Relaxed structures from a DFT study of N on O's site in amorphous Ga2O3

They can include metastable forms and reference structures, such as a clean host or a free molecule. Learned potentials proposed many of the starting structures, and made any amorphous part.

A periodic cell (Ga72NO107, charge -1), relaxed in HSE06:
180
Lattice="12.9476 0 0 0 12.9476 0 0 0 12.9476" pbc="T T T"
Ga 2.144 1.074 0.071
O 10.492 0.445 0.342
O 12.129 6.007 0.283
O 2.675 7.054 0.259
Ga 2.057 8.776 0.271
Ga 12.295 10.185 0.428
O 6.025 11.611 0.387
Ga 9.148 4.83 0.47
Ga 6.446 5.924 0.524
O 4.295 9.651 0.49
O 0.398 0.916 0.711
Ga 6.242 9.732 0.828
Ga 7.009 2.525 0.904
O 8.187 9.629 0.946
O 0.146 3.609 0.966
O 10.371 3.579 1.02
O 3.719 3.866 1.066
O 7.437 4.421 1.057
Ga 3.312 11.094 1.13
O 5.574 1.415 1.442
Ga 3.585 5.718 1.387
Ga 10.042 1.836 1.461
O 9.423 6.38 1.454
Ga 11.211 6.89 1.613
O 6.756 7.43 1.563
O 10.511 8.621 1.642
O 1.968 9.952 1.74
O 2.68 1.532 1.805
Ga 8.558 8.002 1.899
Ga 5.652 12.601 1.918
Ga 0.17 1.939 2.243
O 8.332 1.886 2.203
Ga 4.237 2.544 2.242
O 12.051 10.784 2.178
Ga 0.418 4.826 2.302
O 2.112 5.565 2.549
O 3.939 12.118 2.548
O 4.97 5.993 2.698
O 6.01 9.715 2.67
O 11.33 1.566 2.779
O 12.237 6.188 2.985
Ga 5.43 7.908 2.977
O 3.584 8.073 3.023
O 5.793 3.317 3.136
Ga 10.671 9.824 3.064
O 6.965 12.257 3.15
O 0.871 0.451 3.323
Ga 2.755 0.493 3.482
O 0.352 3.359 3.511
Ga 0.045 11.774 3.455
Ga 7.822 0.869 3.609
Ga 2.421 9.421 3.641
O 8.303 8.501 3.695
O 9.273 10.902 3.67
Ga 6.092 4.978 3.765
Ga 7.408 10.362 3.774
Ga 2.651 6.68 3.92
O 3.842 1.963 3.976
O 7.734 5.655 4.24
O 1.349 7.97 4.152
O 11.4 8.606 4.204
O 1.448 10.867 4.245
O 10.048 3.659 4.421
Ga 10.716 1.989 4.464
O 9.392 0.7 4.633
Ga 12.726 7.179 4.553
O 11.646 11.9 4.704
O 5.811 7.68 4.779
O 6.931 1.688 5.004
Ga 5.293 2.614 4.986
Ga 7.685 7.374 5.066
Ga 0.188 3.66 5.284
Ga 9.083 4.849 5.294
O 3.527 9.8 5.265
Ga 9.781 11.756 5.297
O 2.733 0.077 5.387
O 0.585 5.524 5.397
O 3.189 5.9 5.413
O 6.579 10.214 5.434
O 5.573 4.459 5.489
O 9.58 6.728 5.715
O 11.999 1.593 5.845
Ga 10.568 8.335 5.837
Ga 2.399 11.233 5.882
Ga 5.082 9.011 6.042
O 1.706 3.16 6.202
O 9.916 9.97 6.232
O 8.082 12.301 6.16
Ga 8.172 1.166 6.346
O 12.137 7.499 6.325
Ga 12.204 12.69 6.295
Ga 2.625 1.583 6.501
Ga 4.658 5.677 6.548
O 4.431 2.019 6.585
O 11.849 4.078 6.575
Ga 2.052 5.05 6.751
O 0.708 11.767 6.836
O 7.522 7.528 6.915
O 9.541 2.165 7.037
Ga 6.789 11.308 6.987
O 8.463 4.733 7.052
O 10.597 12.287 7.117
Ga 12.196 5.854 7.164
O 4.783 7.442 7.225
Ga 11.271 2.603 7.456
O 7.176 1.954 7.726
O 5.588 9.937 7.704
O 3.015 11.07 7.71
N 3.549 4.972 7.844
Ga 9.032 6.46 7.75
Ga 9.93 10.748 7.936
O 5.603 12.539 7.924
Ga 5.47 1.448 7.969
O 1.874 0.968 8.144
O 0.802 5.646 8.092
Ga 8.506 3.272 8.247
Ga 7.57 8.888 8.164
O 10.812 6.016 8.31
O 9.439 8.324 8.345
O 8.086 10.658 8.277
Ga 1.65 12.072 8.436
O 12.132 1.709 8.843
Ga 4.547 11.226 8.769
Ga 5.075 7.131 9.02
O 10.239 3.492 9.106
Ga 3.652 3.916 9.284
O 4.492 2.209 9.366
O 10.948 10.238 9.413
O 5.617 5.456 9.465
O 6.635 8.072 9.499
Ga 0.924 1.802 9.565
O 1.722 3.436 9.557
O 8.688 6.001 9.576
Ga 0.861 5.049 9.829
O 0.701 11.317 9.791
O 7.527 3.445 9.862
Ga 10.334 8.531 9.927
O 3.25 12.35 10
Ga 10.696 1.966 10.123
Ga 10.51 5.329 10.062
O 8.981 1.23 10.304
Ga 7.195 5.185 10.267
O 4.084 7.746 10.51
O 5.263 10.751 10.489
Ga 4.151 0.886 10.652
O 12.261 4.803 10.749
O 11.386 7.302 10.659
Ga 11.934 11.237 10.658
O 6.007 0.539 10.835
O 1.394 6.465 10.931
O 11.139 12.882 10.852
Ga 7.253 2.034 11.01
O 3.477 4.628 11.015
O 1.019 0.846 11.144
Ga 7.359 7.896 11.153
O 8.94 8.772 11.154
Ga 1.86 11.517 11.296
Ga 3.24 6.425 11.511
Ga 4.427 9.362 11.494
Ga 6.427 11.828 11.517
O 2.529 9.745 11.633
O 11.615 2.381 11.664
O 8.284 11.638 11.692
O 9.971 4.785 11.792
Ga 12.768 7.016 11.812
Ga 9.327 0.258 11.864
O 7.365 6.2 11.867
O 3.45 1.924 11.974
O 6.222 8.939 12.098
Ga 12.255 0.692 12.22
O 6.075 3.123 12.159
O 10.888 10.334 12.189
O 0.157 11.429 12.246
Ga 4.326 3.603 12.292
Ga 9.111 10.116 12.399
O 8.047 1.55 12.62
Ga 11.717 4.058 12.557
O 4.772 5.813 12.835
O 2.806 12.272 12.766
O 0.201 8.565 12.933
